Relaxed structures from a DFT study of TiI4 adsorbed on Al-terminated Al3Ti(110)

They can include metastable forms and reference structures, such as a clean host or a free molecule. Learned potentials proposed many of the starting structures, and made any amorphous part.

A slab (Al66I4Ti19, net moment 0.5 μB), relaxed in rev-vdW-DF2 with the first 48 atoms held:
89
Lattice="10.842 0 0 -2.7105 12.9145 0 0 0 25" pbc="T T F"
Al 1.355 2.152 6
Al 4.066 2.152 6
Al 6.776 2.152 6
Al 9.487 2.152 6
Al -1.355 6.457 6
Al 1.355 6.457 6
Al 4.066 6.457 6
Al 6.776 6.457 6
Al -1.355 10.762 6
Al 1.355 10.762 6
Al 4.066 10.762 6
Al 6.776 10.762 6
Al 0 0 7.355
Ti 2.711 0 7.355
Al 5.421 0 7.355
Ti 8.132 0 7.355
Ti 0 4.305 7.355
Al 2.71 4.305 7.355
Ti 5.421 4.305 7.355
Al 8.132 4.305 7.355
Al 0 8.61 7.355
Ti 2.711 8.61 7.355
Al 5.421 8.61 7.355
Ti 8.131 8.61 7.355
Al 1.355 2.152 8.71
Al 4.066 2.152 8.71
Al 6.776 2.152 8.71
Al 9.487 2.152 8.71
Al -1.355 6.457 8.71
Al 1.355 6.457 8.71
Al 4.066 6.457 8.71
Al 6.776 6.457 8.71
Al -1.355 10.762 8.71
Al 1.355 10.762 8.71
Al 4.066 10.762 8.71
Al 6.776 10.762 8.71
Ti 0 0 10.066
Al 2.711 0 10.066
Ti 5.421 0 10.066
Al 8.132 0 10.066
Al 0 4.305 10.066
Ti 2.71 4.305 10.066
Al 5.421 4.305 10.066
Ti 8.132 4.305 10.066
Ti 0 8.61 10.066
Al 2.711 8.61 10.066
Ti 5.421 8.61 10.066
Al 8.131 8.61 10.066
Al 1.354 2.159 11.398
Al 4.069 2.155 11.372
Al 6.774 2.155 11.374
Al 9.488 2.16 11.399
Al 1.354 6.45 11.399
Al -1.355 6.451 11.398
Al 4.068 6.455 11.374
Al 6.772 6.455 11.372
Al -1.355 10.762 11.411
Al 1.353 10.757 11.41
Al 4.066 10.762 11.41
Al 6.778 10.767 11.41
Ti 2.718 0.01 12.764
Ti 8.124 0.016 12.767
Ti 5.42 4.305 12.765
Ti 2.717 8.595 12.767
Ti 8.124 8.6 12.764
Ti -0.001 4.305 12.87
Al 2.721 4.305 12.93
Al 8.12 4.304 12.93
Al 0 0.011 12.982
Al 0 8.599 12.982
Al 5.421 8.641 12.965
Al 2.71 12.884 12.965
Al 4.092 2.148 14.019
Al 6.748 2.15 14.02
Al 4.093 6.46 14.02
Al 6.749 6.462 14.018
Al 1.374 2.131 14.108
Al 9.469 2.132 14.109
Al 1.373 6.478 14.109
Al 9.468 6.479 14.107
Al -1.355 10.762 14.071
Al 1.352 10.759 14.07
Al 4.066 10.762 14.072
Al 6.78 10.765 14.07
Ti 0 4.305 15.724
I 1.889 2.412 16.776
I 8.95 2.415 16.776
I 1.891 6.195 16.776
I 8.952 6.197 16.775

A slab (Al66I4Ti19, net moment 1 μB), relaxed in rev-vdW-DF2 with the first 48 atoms held:
89
Lattice="10.842 0 0 -2.7105 12.9145 0 0 0 25" pbc="T T F"
Al 1.355 2.152 6
Al 4.066 2.152 6
Al 6.776 2.152 6
Al 9.487 2.152 6
Al -1.355 6.457 6
Al 1.355 6.457 6
Al 4.066 6.457 6
Al 6.776 6.457 6
Al -1.355 10.762 6
Al 1.355 10.762 6
Al 4.066 10.762 6
Al 6.776 10.762 6
Al 0 0 7.355
Ti 2.711 0 7.355
Al 5.421 0 7.355
Ti 8.132 0 7.355
Ti 0 4.305 7.355
Al 2.71 4.305 7.355
Ti 5.421 4.305 7.355
Al 8.132 4.305 7.355
Al 0 8.61 7.355
Ti 2.711 8.61 7.355
Al 5.421 8.61 7.355
Ti 8.131 8.61 7.355
Al 1.355 2.152 8.71
Al 4.066 2.152 8.71
Al 6.776 2.152 8.71
Al 9.487 2.152 8.71
Al -1.355 6.457 8.71
Al 1.355 6.457 8.71
Al 4.066 6.457 8.71
Al 6.776 6.457 8.71
Al -1.355 10.762 8.71
Al 1.355 10.762 8.71
Al 4.066 10.762 8.71
Al 6.776 10.762 8.71
Ti 0 0 10.066
Al 2.711 0 10.066
Ti 5.421 0 10.066
Al 8.132 0 10.066
Al 0 4.305 10.066
Ti 2.71 4.305 10.066
Al 5.421 4.305 10.066
Ti 8.132 4.305 10.066
Ti 0 8.61 10.066
Al 2.711 8.61 10.066
Ti 5.421 8.61 10.066
Al 8.131 8.61 10.066
Al 1.342 2.139 11.358
Al 4.067 2.142 11.424
Al 6.782 2.161 11.395
Al 9.482 2.167 11.381
Al 6.78 6.443 11.381
Al 9.481 6.448 11.395
Al 1.354 6.467 11.424
Al 4.078 6.471 11.358
Al -1.355 10.763 11.405
Al 1.355 10.762 11.402
Al 4.065 10.762 11.405
Al 6.776 10.763 11.408
Ti 2.704 8.634 12.739
Ti 0.005 12.891 12.738
Al 2.71 4.304 12.802
Ti 8.131 8.627 12.767
Ti 5.42 12.897 12.767
Ti 0.016 4.328 12.901
Ti 5.404 4.282 12.901
Al 8.131 4.305 12.931
Al 5.415 8.633 12.948
Al -2.706 12.891 12.948
Al -0.005 8.639 12.963
Al 2.713 12.886 12.963
Al 1.462 2.075 13.966
Al 6.794 2.103 14.03
Al 9.437 2.063 14
Al 3.956 6.535 13.964
Al 6.824 6.546 14.001
Al 9.467 6.508 14.03
Al -1.359 10.77 14.063
Al 1.354 10.763 14.062
Al 4.068 10.755 14.063
Al 6.775 10.762 14.07
Al 4.087 2.05 14.174
Al 1.331 6.561 14.175
Ti 2.71 4.306 15.474
I -0.016 3.347 16.128
I 5.434 5.268 16.129
I 3.728 2.091 16.96
I 1.694 6.521 16.961

A slab (Al66I4Ti19, net moment 0.9 μB), relaxed in rev-vdW-DF2 with the first 48 atoms held:
89
Lattice="10.842 0 0 -2.7105 12.9145 0 0 0 25" pbc="T T F"
Al 1.355 2.152 6
Al 4.066 2.152 6
Al 6.776 2.152 6
Al 9.487 2.152 6
Al -1.355 6.457 6
Al 1.355 6.457 6
Al 4.066 6.457 6
Al 6.776 6.457 6
Al -1.355 10.762 6
Al 1.355 10.762 6
Al 4.066 10.762 6
Al 6.776 10.762 6
Al 0 0 7.355
Ti 2.711 0 7.355
Al 5.421 0 7.355
Ti 8.132 0 7.355
Ti 0 4.305 7.355
Al 2.71 4.305 7.355
Ti 5.421 4.305 7.355
Al 8.132 4.305 7.355
Al 0 8.61 7.355
Ti 2.711 8.61 7.355
Al 5.421 8.61 7.355
Ti 8.131 8.61 7.355
Al 1.355 2.152 8.71
Al 4.066 2.152 8.71
Al 6.776 2.152 8.71
Al 9.487 2.152 8.71
Al -1.355 6.457 8.71
Al 1.355 6.457 8.71
Al 4.066 6.457 8.71
Al 6.776 6.457 8.71
Al -1.355 10.762 8.71
Al 1.355 10.762 8.71
Al 4.066 10.762 8.71
Al 6.776 10.762 8.71
Ti 0 0 10.066
Al 2.711 0 10.066
Ti 5.421 0 10.066
Al 8.132 0 10.066
Al 0 4.305 10.066
Ti 2.71 4.305 10.066
Al 5.421 4.305 10.066
Ti 8.132 4.305 10.066
Ti 0 8.61 10.066
Al 2.711 8.61 10.066
Ti 5.421 8.61 10.066
Al 8.131 8.61 10.066
Al 1.347 2.146 11.43
Al 4.072 2.14 11.369
Al 6.778 2.147 11.379
Al 9.477 2.152 11.385
Al 1.347 6.463 11.427
Al 4.072 6.471 11.37
Al 6.779 6.462 11.381
Al 9.478 6.458 11.384
Al -1.353 10.759 11.412
Al 1.356 10.762 11.405
Al 4.068 10.764 11.409
Al 6.779 10.763 11.415
Ti 5.403 4.305 12.742
Ti 2.712 8.626 12.746
Ti 0.001 12.903 12.745
Ti -0.015 4.306 12.765
Ti 8.137 8.609 12.775
Ti 5.426 12.912 12.776
Al 2.693 4.306 12.898
Al 2.715 12.91 12.948
Al 8.109 4.306 12.974
Al 0.006 8.617 12.987
Al 5.425 8.616 12.952
Al -2.704 12.906 12.989
Al 4.027 2.105 14.027
Al 9.482 2.152 14.019
Al 4.031 6.505 14.031
Al 9.478 6.459 14.019
Al 6.791 2.141 14.057
Al 6.786 6.468 14.056
Al -1.355 10.772 14.07
Al 1.356 10.768 14.063
Al 4.069 10.753 14.068
Al 6.778 10.756 14.075
Al 1.363 2.129 14.175
Al 1.366 6.481 14.173
Ti 3.051 4.305 15.66
I 5.102 2.371 16.609
I 5.075 6.243 16.625
I 1.276 2.396 16.895
I 1.251 6.202 16.887

A slab (Al66I4Ti19, net moment 0.8 μB), relaxed in rev-vdW-DF2 with the first 48 atoms held:
89
Lattice="10.842 0 0 -2.7105 12.9145 0 0 0 25" pbc="T T F"
Al 1.355 2.152 6
Al 4.066 2.152 6
Al 6.776 2.152 6
Al 9.487 2.152 6
Al -1.355 6.457 6
Al 1.355 6.457 6
Al 4.066 6.457 6
Al 6.776 6.457 6
Al -1.355 10.762 6
Al 1.355 10.762 6
Al 4.066 10.762 6
Al 6.776 10.762 6
Al 0 0 7.355
Ti 2.711 0 7.355
Al 5.421 0 7.355
Ti 8.132 0 7.355
Ti 0 4.305 7.355
Al 2.71 4.305 7.355
Ti 5.421 4.305 7.355
Al 8.132 4.305 7.355
Al 0 8.61 7.355
Ti 2.711 8.61 7.355
Al 5.421 8.61 7.355
Ti 8.131 8.61 7.355
Al 1.355 2.152 8.71
Al 4.066 2.152 8.71
Al 6.776 2.152 8.71
Al 9.487 2.152 8.71
Al -1.355 6.457 8.71
Al 1.355 6.457 8.71
Al 4.066 6.457 8.71
Al 6.776 6.457 8.71
Al -1.355 10.762 8.71
Al 1.355 10.762 8.71
Al 4.066 10.762 8.71
Al 6.776 10.762 8.71
Ti 0 0 10.066
Al 2.711 0 10.066
Ti 5.421 0 10.066
Al 8.132 0 10.066
Al 0 4.305 10.066
Ti 2.71 4.305 10.066
Al 5.421 4.305 10.066
Ti 8.132 4.305 10.066
Ti 0 8.61 10.066
Al 2.711 8.61 10.066
Ti 5.421 8.61 10.066
Al 8.131 8.61 10.066
Al 1.363 2.162 11.411
Al 4.074 2.153 11.377
Al 6.772 2.156 11.372
Al 9.48 2.162 11.397
Al -1.355 6.457 11.406
Al 1.355 6.46 11.411
Al 4.066 6.457 11.415
Al 6.776 6.455 11.411
Al -1.348 10.753 11.404
Al 1.361 10.759 11.373
Al 4.059 10.761 11.375
Al 6.769 10.752 11.405
Ti 0.003 4.317 12.747
Ti 8.132 8.597 12.748
Ti 2.715 0.001 12.754
Ti 5.423 4.306 12.774
Ti 2.712 8.609 12.774
Ti 5.423 12.913 12.75
Al 0.003 -0.001 12.908
Al 5.425 0 12.963
Al 2.71 4.313 12.977
Al 8.134 4.313 12.966
Al 0 8.6 12.972
Al 5.424 8.601 12.973
Al 4.077 2.156 14.015
Al 6.767 2.158 14.019
Al 1.37 10.756 14.015
Al 4.059 10.758 14.016
Al 1.347 2.187 14.133
Al 9.516 2.188 14.097
Al 1.358 6.444 14.071
Al -1.353 6.456 14.065
Al 4.068 6.458 14.075
Al 6.778 6.47 14.071
Al -1.375 10.727 14.115
Al 6.792 10.726 14.118
Ti 10.813 0.001 15.694
I 8.825 1.874 16.736
I 1.777 1.948 16.833
I -0.784 11.049 16.771
I 6.267 10.97 16.805

A slab (Al66I4Ti19, net moment 0.4 μB), relaxed in rev-vdW-DF2 with the first 48 atoms held:
89
Lattice="10.842 0 0 -2.7105 12.9145 0 0 0 25" pbc="T T F"
Al 1.355 2.152 6
Al 4.066 2.152 6
Al 6.776 2.152 6
Al 9.487 2.152 6
Al -1.355 6.457 6
Al 1.355 6.457 6
Al 4.066 6.457 6
Al 6.776 6.457 6
Al -1.355 10.762 6
Al 1.355 10.762 6
Al 4.066 10.762 6
Al 6.776 10.762 6
Al 0 0 7.355
Ti 2.711 0 7.355
Al 5.421 0 7.355
Ti 8.132 0 7.355
Ti 0 4.305 7.355
Al 2.71 4.305 7.355
Ti 5.421 4.305 7.355
Al 8.132 4.305 7.355
Al 0 8.61 7.355
Ti 2.711 8.61 7.355
Al 5.421 8.61 7.355
Ti 8.131 8.61 7.355
Al 1.355 2.152 8.71
Al 4.066 2.152 8.71
Al 6.776 2.152 8.71
Al 9.487 2.152 8.71
Al -1.355 6.457 8.71
Al 1.355 6.457 8.71
Al 4.066 6.457 8.71
Al 6.776 6.457 8.71
Al -1.355 10.762 8.71
Al 1.355 10.762 8.71
Al 4.066 10.762 8.71
Al 6.776 10.762 8.71
Ti 0 0 10.066
Al 2.711 0 10.066
Ti 5.421 0 10.066
Al 8.132 0 10.066
Al 0 4.305 10.066
Ti 2.71 4.305 10.066
Al 5.421 4.305 10.066
Ti 8.132 4.305 10.066
Ti 0 8.61 10.066
Al 2.711 8.61 10.066
Ti 5.421 8.61 10.066
Al 8.131 8.61 10.066
Al 1.357 2.156 11.411
Al 4.065 2.157 11.409
Al 6.782 2.17 11.403
Al 9.481 2.169 11.403
Al -1.355 6.455 11.408
Al 1.355 6.457 11.415
Al 4.066 6.46 11.408
Al 6.776 6.457 11.403
Al 4.072 10.745 11.403
Al 6.771 10.745 11.401
Al -1.354 10.758 11.409
Al 1.354 10.759 11.411
Ti 2.711 0.001 12.747
Ti 0.008 4.282 12.784
Ti 5.415 4.293 12.784
Ti 2.704 8.631 12.784
Ti 8.14 8.622 12.784
Al 0.024 0.002 12.905
Al 5.4 0 12.904
Ti 8.133 0 12.868
Al 8.132 4.272 12.921
Al 5.423 8.643 12.92
Al 2.712 4.302 12.989
Al 0 8.613 12.989
Al 1.38 2.118 14.091
Al 4.046 2.119 14.089
Al 6.732 2.153 14.129
Al 9.536 2.151 14.131
Al 9.486 6.442 14.061
Al 1.357 6.457 14.069
Al 4.07 6.473 14.06
Al 6.778 6.457 14.056
Al -1.332 10.797 14.09
Al 1.333 10.796 14.089
Al 4.021 10.763 14.13
Al 6.825 10.762 14.126
Ti 5.428 12.912 15.698
I 8.139 2.742 16.595
I 5.435 10.166 16.592
I 2.826 12.907 16.726
I 8.035 12.913 16.731
